Relaxed point defects in Hg2GeTe4 (I-42m)

Each is one defect in a periodic cell, named by the atoms that it adds and removes. Nearby atoms may have rearranged, and its site needn't be the most stable one. Unless it was free, the lattice is the bulk crystal's, which may come from another functional.

One Te vacancy (Ge9Hg18Te35), relaxed in r2SCAN+rVV10:
62
Lattice="0 0 -11.5723 9.6207 -9.6207 -5.7862 -19.2413 0 11.5723" pbc="T T T"
Te 7.812 -8.039 -16.208
Te 4.743 -8.031 -12.805
Ge 0.077 -6.366 -11.576
Ge 6.391 -6.469 -11.536
Te 8.075 -8.12 -10.413
Te 1.653 -8.043 -10.356
Te -1.537 -4.73 -10.334
Hg -0.028 -9.604 -8.689
Hg -3.206 -6.381 -8.726
Hg 0.13 -3.178 -8.658
Hg -3.324 -0.104 -8.654
Hg 3.186 -6.408 -8.638
Te 4.826 -8.052 -7.011
Te -1.631 -8.014 -6.997
Te -4.878 -4.928 -6.974
Te -1.648 -1.627 -7.01
Te 1.576 -4.854 -6.929
Ge -9.601 -3.23 -5.797
Ge -3.271 -3.234 -5.79
Ge -3.249 -9.612 -5.71
Ge -9.543 -9.524 -5.65
Te 1.614 -8.004 -4.551
Te -1.549 -4.794 -4.607
Te -11.25 -1.571 -4.632
Te -8.005 -4.871 -4.51
Te -4.844 -1.625 -4.482
Te -4.84 -8.187 -4.293
Hg -10.122 -6.131 -3.183
Hg -3.169 -6.396 -3.009
Hg 3.23 -6.326 -2.925
Hg 0.028 -3.156 -2.926
Hg -12.861 -3.087 -2.866
Hg 0.023 -9.619 -2.845
Hg -6.372 -3.281 -2.771
Hg -3.122 -0.07 -2.846
Hg -7.269 -8.63 -1.917
Te -1.557 -7.962 -1.219
Te -4.78 -4.958 -1.169
Te 1.692 -4.684 -1.194
Te -8.077 -1.649 -1.21
Te -11.248 -4.741 -1.121
Te -14.512 -1.655 -1.103
Te -1.487 -1.602 -1.101
Ge -6.362 -6.809 -0.218
Ge -6.426 -0.043 -0.001
Te -7.992 -5.121 0.986
Te -4.669 -8.19 1.222
Te -4.826 -1.729 1.172
Te -11.156 -1.611 1.204
Te -14.389 -4.824 1.309
Te -17.518 -1.018 1.894
Hg -6.458 -3.489 2.726
Hg -9.647 -6.47 2.877
Hg -12.791 -3.048 2.958
Te -14.758 -1.49 4.219
Te -11.249 -4.821 4.535
Te -7.944 -1.73 4.455
Te -7.95 -7.927 4.606
Ge -16.018 -3.139 5.734
Te -17.656 -1.488 6.944
Te -14.381 -4.751 6.974
Hg -16.017 -0.007 8.733
